Relaxed structures: Sr4As2ClBr

Biaxial strain was applied to Sr4As2ClBr in the (100) plane. Positive strain is tensile. Indices refer to the conventional cell of the ordered crystal (P2/m). On the hexagonal axes of the simpler crystal in which Cl and Br aren't told apart, (100) is of the type {0001}. The atoms and the rest of the lattice relaxed, so that the only stress is the imposed one.

Sr4As2ClBr (P2/m), relaxed in r2SCAN (our DFT code):
{"group": "P2/m", "cell": {"a": 7.718, "b": 4.534, "c": 7.853, "beta": 109.82}, "sites": [["As", "1a", 0, 0, 0], ["As", "1f", 0, 0.5, 0.5], ["Br", "1e", 0.5, 0.5, 0], ["Cl", "1g", 0.5, 0, 0.5], ["Sr", "2m", 0.217, 0, 0.737], ["Sr", "2n", 0.2187, 0.5, 0.2415]]}

Sr4As2ClBr (P2/m), relaxed in rev-vdW-DF2 (CP2K):
{"group": "P2/m", "cell": {"a": 7.696, "b": 4.522, "c": 7.832, "beta": 109.82}, "sites": [["As", "1a", 0, 0, 0], ["As", "1f", 0, 0.5, 0.5], ["Br", "1e", 0.5, 0.5, 0], ["Cl", "1g", 0.5, 0, 0.5], ["Sr", "2m", 0.2188, 0, 0.7373], ["Sr", "2n", 0.2206, 0.5, 0.2424]]}

Sr4As2ClBr (P2/m), -1% biaxial strain in the (100) plane, relaxed in r2SCAN (our DFT code):
{"group": "P2/m", "cell": {"a": 7.767, "b": 4.488, "c": 7.774, "beta": 109.5}, "sites": [["As", "1a", 0, 0, 0], ["As", "1f", 0, 0.5, 0.5], ["Br", "1e", 0.5, 0.5, 0], ["Cl", "1g", 0.5, 0, 0.5], ["Sr", "2m", 0.2171, 0, 0.7371], ["Sr", "2n", 0.2189, 0.5, 0.2416]]}

Sr4As2ClBr (P2/m), -1% biaxial strain in the (100) plane, relaxed in PBEsol (our DFT code):
{"group": "P2/m", "cell": {"a": 7.66, "b": 4.433, "c": 7.678, "beta": 109.52}, "sites": [["As", "1a", 0, 0, 0], ["As", "1f", 0, 0.5, 0.5], ["Br", "1e", 0.5, 0.5, 0], ["Cl", "1g", 0.5, 0, 0.5], ["Sr", "2m", 0.2194, 0, 0.7377], ["Sr", "2n", 0.2212, 0.5, 0.2425]]}

Sr4As2ClBr (P2/m), -1% biaxial strain in the (100) plane, relaxed in rev-vdW-DF2 (CP2K):
{"group": "P2/m", "cell": {"a": 7.749, "b": 4.476, "c": 7.754, "beta": 109.48}, "sites": [["As", "1a", 0, 0, 0], ["As", "1f", 0, 0.5, 0.5], ["Br", "1e", 0.5, 0.5, 0], ["Cl", "1g", 0.5, 0, 0.5], ["Sr", "2m", 0.2188, 0, 0.7373], ["Sr", "2n", 0.2208, 0.5, 0.2424]]}

Sr4As2ClBr (P2/m), +1% biaxial strain in the (100) plane, relaxed in r2SCAN (our DFT code):
{"group": "P2/m", "cell": {"a": 7.668, "b": 4.579, "c": 7.931, "beta": 110.16}, "sites": [["As", "1a", 0, 0, 0], ["As", "1f", 0, 0.5, 0.5], ["Br", "1e", 0.5, 0.5, 0], ["Cl", "1g", 0.5, 0, 0.5], ["Sr", "2m", 0.217, 0, 0.737], ["Sr", "2n", 0.2185, 0.5, 0.2414]]}

Sr4As2ClBr (P2/m), +1% biaxial strain in the (100) plane, relaxed in PBEsol (our DFT code):
{"group": "P2/m", "cell": {"a": 7.552, "b": 4.523, "c": 7.833, "beta": 110.22}, "sites": [["As", "1a", 0, 0, 0], ["As", "1f", 0, 0.5, 0.5], ["Br", "1e", 0.5, 0.5, 0], ["Cl", "1g", 0.5, 0, 0.5], ["Sr", "2m", 0.2195, 0, 0.7376], ["Sr", "2n", 0.2209, 0.5, 0.2424]]}

Sr4As2ClBr (P2/m), +1% biaxial strain in the (100) plane, relaxed in rev-vdW-DF2 (CP2K):
{"group": "P2/m", "cell": {"a": 7.642, "b": 4.567, "c": 7.91, "beta": 110.17}, "sites": [["As", "1a", 0, 0, 0], ["As", "1f", 0, 0.5, 0.5], ["Br", "1e", 0.5, 0.5, 0], ["Cl", "1g", 0.5, 0, 0.5], ["Sr", "2m", 0.219, 0, 0.7373], ["Sr", "2n", 0.2205, 0.5, 0.2423]]}

Sr4As2ClBr (P2/m), +2% biaxial strain in the (100) plane, relaxed in r2SCAN (our DFT code):
{"group": "P2/m", "cell": {"a": 7.616, "b": 4.624, "c": 8.01, "beta": 110.51}, "sites": [["As", "1a", 0, 0, 0], ["As", "1f", 0, 0.5, 0.5], ["Br", "1e", 0.5, 0.5, 0], ["Cl", "1g", 0.5, 0, 0.5], ["Sr", "2m", 0.217, 0, 0.737], ["Sr", "2n", 0.2184, 0.5, 0.2414]]}

Sr4As2ClBr (P2/m), +2% biaxial strain in the (100) plane, relaxed in PBEsol (our DFT code):
{"group": "P2/m", "cell": {"a": 7.495, "b": 4.568, "c": 7.911, "beta": 110.59}, "sites": [["As", "1a", 0, 0, 0], ["As", "1f", 0, 0.5, 0.5], ["Br", "1e", 0.5, 0.5, 0], ["Cl", "1g", 0.5, 0, 0.5], ["Sr", "2m", 0.2196, 0, 0.7377], ["Sr", "2n", 0.2209, 0.5, 0.2424]]}

Sr4As2ClBr (P2/m), +2% biaxial strain in the (100) plane, relaxed in rev-vdW-DF2 (CP2K):
{"group": "P2/m", "cell": {"a": 7.586, "b": 4.612, "c": 7.989, "beta": 110.53}, "sites": [["As", "1a", 0, 0, 0], ["As", "1f", 0, 0.5, 0.5], ["Br", "1e", 0.5, 0.5, 0], ["Cl", "1g", 0.5, 0, 0.5], ["Sr", "2m", 0.2191, 0, 0.7373], ["Sr", "2n", 0.2205, 0.5, 0.2423]]}

Sr4As2ClBr (P2/m), +2% biaxial strain in the (100) plane, other dimensions held, relaxed in r2SCAN (our DFT code):
{"group": "P2/m", "cell": {"a": 7.736, "b": 4.624, "c": 8.01, "beta": 110.19}, "sites": [["As", "1a", 0, 0, 0], ["As", "1f", 0, 0.5, 0.5], ["Br", "1e", 0.5, 0.5, 0], ["Cl", "1g", 0.5, 0, 0.5], ["Sr", "2m", 0.2149, 0, 0.7365], ["Sr", "2n", 0.2164, 0.5, 0.2406]]}

Sr4As2ClBr (P2/m), +2% biaxial strain in the (100) plane, other dimensions held, relaxed in PBEsol (our DFT code):
{"group": "P2/m", "cell": {"a": 7.624, "b": 4.568, "c": 7.911, "beta": 110.23}, "sites": [["As", "1a", 0, 0, 0], ["As", "1f", 0, 0.5, 0.5], ["Br", "1e", 0.5, 0.5, 0], ["Cl", "1g", 0.5, 0, 0.5], ["Sr", "2m", 0.2173, 0, 0.737], ["Sr", "2n", 0.2186, 0.5, 0.2415]]}

Sr4As2ClBr (P2/m), +2% biaxial strain in the (100) plane, other dimensions held, relaxed in rev-vdW-DF2 (CP2K):
{"group": "P2/m", "cell": {"a": 7.714, "b": 4.612, "c": 7.989, "beta": 110.18}, "sites": [["As", "1a", 0, 0, 0], ["As", "1f", 0, 0.5, 0.5], ["Br", "1e", 0.5, 0.5, 0], ["Cl", "1g", 0.5, 0, 0.5], ["Sr", "2m", 0.2169, 0, 0.7368], ["Sr", "2n", 0.2184, 0.5, 0.2415]]}
